Relaxed point defects in WMo2C3 (P-6m2)

Each is one defect in a periodic cell, named by the atoms that it adds and removes. Nearby atoms may have rearranged, and its site needn't be the most stable one. Unless it was free, the lattice is the bulk crystal's, which may come from another functional.

Cu in place of one W atom (C36CuMo24W11), relaxed in r2SCAN:
72
Lattice="8.7347 5.043 0 -8.7347 5.043 0 2.9116 5.043 8.4715" pbc="T T T"
Cu 0 0 0
W -4.364 2.519 0
W -1.433 2.52 0
W 1.433 2.52 0
W 4.364 2.519 0
W -5.836 5.024 0
W 0 5.047 0
W 2.912 5.043 0.003
W 5.836 5.024 0
W -1.465 7.585 0
W 1.465 7.585 0
C -4.364 4.206 1.408
C -1.46 4.203 1.408
C 1.463 4.206 1.41
C 4.36 4.207 1.41
C -5.829 6.72 1.401
C -2.91 6.72 1.408
C -0.001 6.731 1.401
C 2.911 6.716 1.41
C 5.829 6.721 1.401
C 0.001 1.772 1.455
C -1.536 9.201 1.455
C 1.534 9.199 1.455
Mo 1.456 2.528 2.828
Mo -2.912 5.043 2.827
Mo 0.003 5.046 2.83
Mo 2.912 5.043 2.84
Mo 5.817 5.04 2.828
Mo -4.371 7.566 2.83
Mo -1.461 7.565 2.825
Mo 1.461 7.561 2.828
Mo 4.368 7.561 2.83
Mo 7.282 7.568 2.825
Mo 0 10.086 2.766
Mo 2.913 10.081 2.825
C -1.451 4.2 4.236
C -5.826 6.726 4.236
C -2.912 6.73 4.236
C 0.003 6.726 4.236
C 5.823 6.721 4.236
C 8.735 6.718 4.22
C -1.451 9.248 4.22
C 1.451 9.249 4.22
C 4.362 9.243 4.236
C 1.461 4.206 4.252
C 4.362 4.205 4.252
C 2.912 6.718 4.252
Mo -0.002 5.038 5.647
Mo -4.362 7.565 5.647
Mo -1.452 7.566 5.642
Mo 1.456 7.571 5.644
Mo 4.364 7.568 5.647
Mo 7.278 7.561 5.642
Mo -2.906 10.083 5.644
Mo 0 10.086 5.631
Mo 2.909 10.089 5.642
Mo 5.823 10.086 5.645
Mo 1.45 12.604 5.644
Mo 2.912 5.043 5.705
C 2.91 6.815 7.017
C -4.288 9.201 7.017
C 10.112 9.199 7.017
C 0.005 6.72 7.071
C 5.817 6.721 7.071
C 1.448 9.249 7.062
C 4.372 9.246 7.063
C 7.276 9.249 7.063
C -1.449 9.25 7.062
C 0.001 11.759 7.062
C 2.912 11.774 7.071
C 5.822 11.763 7.063
W 0 10.086 8.468

Cu in place of one Mo atom (C36CuMo23W12), relaxed in r2SCAN:
72
Lattice="8.7347 5.043 0 -8.7347 5.043 0 2.9116 5.043 8.4715" pbc="T T T"
W -4.361 2.525 0
W -1.453 2.527 0.001
W 1.457 2.525 0.004
W -5.816 5.044 0.001
W 0.001 5.047 0
W 2.915 5.045 0.003
W 5.826 5.043 0.004
W -4.364 7.563 0
W -1.455 7.564 0.001
W 1.461 7.567 0.004
W 0.003 10.088 0.057
C 0.002 1.763 1.375
C -4.359 4.211 1.414
C -1.46 4.205 1.414
C 1.463 4.202 1.417
C 4.371 4.209 1.417
C -5.821 6.726 1.423
C -2.905 6.719 1.414
C 0.004 6.727 1.423
C 2.911 6.723 1.417
C 5.827 6.725 1.423
C -1.521 9.207 1.375
C 1.529 9.208 1.375
Mo 1.442 2.518 2.831
Mo -2.908 5.045 2.825
Mo 0.003 5.044 2.829
Mo 2.915 5.045 2.832
Mo 5.84 5.032 2.831
Mo -4.363 7.567 2.829
Mo -1.457 7.584 2.829
Mo 1.464 7.584 2.831
Mo 4.37 7.567 2.829
Mo 7.3 7.562 2.829
Cu 0.003 10.088 2.806
Mo 2.902 10.075 2.829
C -1.458 4.204 4.233
C 1.468 4.206 4.235
C 4.365 4.211 4.235
C -5.819 6.725 4.229
C -2.904 6.721 4.233
C 0.002 6.725 4.229
C 2.912 6.717 4.235
C 5.827 6.727 4.229
C 4.373 9.253 4.233
C 8.739 6.817 4.284
C -1.532 9.203 4.284
C 1.538 9.201 4.284
Mo 0.006 5.047 5.648
Mo -4.367 7.568 5.648
Mo -1.459 7.566 5.644
Mo 1.466 7.561 5.647
Mo 4.371 7.563 5.648
Mo 7.285 7.573 5.644
Mo -2.916 10.084 5.647
Mo 0.003 10.088 5.576
Mo 2.919 10.082 5.644
Mo 5.827 10.088 5.646
Mo 1.46 12.618 5.647
Mo 2.915 5.045 5.659
C -1.45 9.249 7.045
C 1.457 9.249 7.045
C 0.003 11.766 7.045
C 0.006 6.727 7.06
C 2.915 6.72 7.075
C 5.826 6.723 7.06
C 4.366 9.245 7.06
C 7.287 9.245 7.06
C -4.369 9.25 7.075
C 10.199 9.251 7.075
C 2.913 11.771 7.06
C 5.827 11.775 7.061
W 0.003 10.088 8.459

Cu in place of one C atom (C35CuMo24W12), relaxed in r2SCAN:
72
Lattice="8.7347 5.043 0 -8.7347 5.043 0 2.9116 5.043 8.4715" pbc="T T T"
W -5.82 5.044 0.001
W 0.004 5.045 0.001
W 5.826 5.045 0.001
W -2.915 5.052 0.014
W 2.915 5.054 0.001
W -4.355 7.569 0.014
W -1.455 7.557 0.014
W 1.467 7.562 0.001
W 4.363 7.562 0.001
C 0.004 1.683 1.427
C -4.374 4.207 1.413
C -1.468 4.218 1.393
C 1.471 4.224 1.395
C 4.378 4.211 1.413
C -5.8 6.733 1.393
C -2.908 6.726 1.421
C 0.006 6.716 1.413
C 2.915 6.726 1.415
C 5.804 6.726 1.395
C -1.456 9.227 1.393
C 1.47 9.228 1.395
Mo 1.544 2.574 2.752
Mo 0.003 5.033 2.833
Mo -2.921 5.055 2.833
Mo 2.927 5.057 2.826
Mo 5.837 5.05 2.833
Mo -1.454 7.55 2.833
Mo 1.464 7.55 2.826
Mo -4.348 7.573 2.833
Mo 4.354 7.571 2.826
Mo 7.197 7.615 2.752
Mo 0.005 9.99 2.752
Mo 2.905 10.094 2.833
C 1.48 4.2 4.236
C 4.386 4.213 4.237
C -5.813 6.746 4.238
C -2.908 6.726 4.236
C 0.003 6.708 4.237
C 2.915 6.726 4.238
C 5.82 6.747 4.236
Cu 8.739 6.726 4.237
C -1.438 9.231 4.238
C 1.445 9.231 4.236
C 7.261 9.243 4.238
C 4.355 9.256 4.237
Mo 0.004 5.033 5.641
Mo 2.928 5.055 5.641
Mo -1.457 7.55 5.648
Mo 1.461 7.55 5.641
Mo -4.347 7.571 5.648
Mo 4.355 7.573 5.641
Mo -2.898 10.094 5.641
Mo 2.904 10.093 5.641
Mo 5.814 10.1 5.648
Mo 7.198 7.617 5.722
Mo 0.002 9.989 5.722
Mo 1.545 12.658 5.722
C 0.004 11.769 7.047
C 0.001 6.716 7.061
C 2.915 6.726 7.052
C 5.807 6.733 7.081
C -1.463 9.228 7.079
C 1.463 9.227 7.081
C -4.354 9.25 7.061
C 4.363 9.254 7.061
C 7.271 9.267 7.079
C 10.21 9.261 7.081
C 2.938 11.769 7.079
C 5.827 11.769 7.059
W 2.922 5.052 8.46
W 1.462 7.557 8.46
W 4.362 7.569 8.46
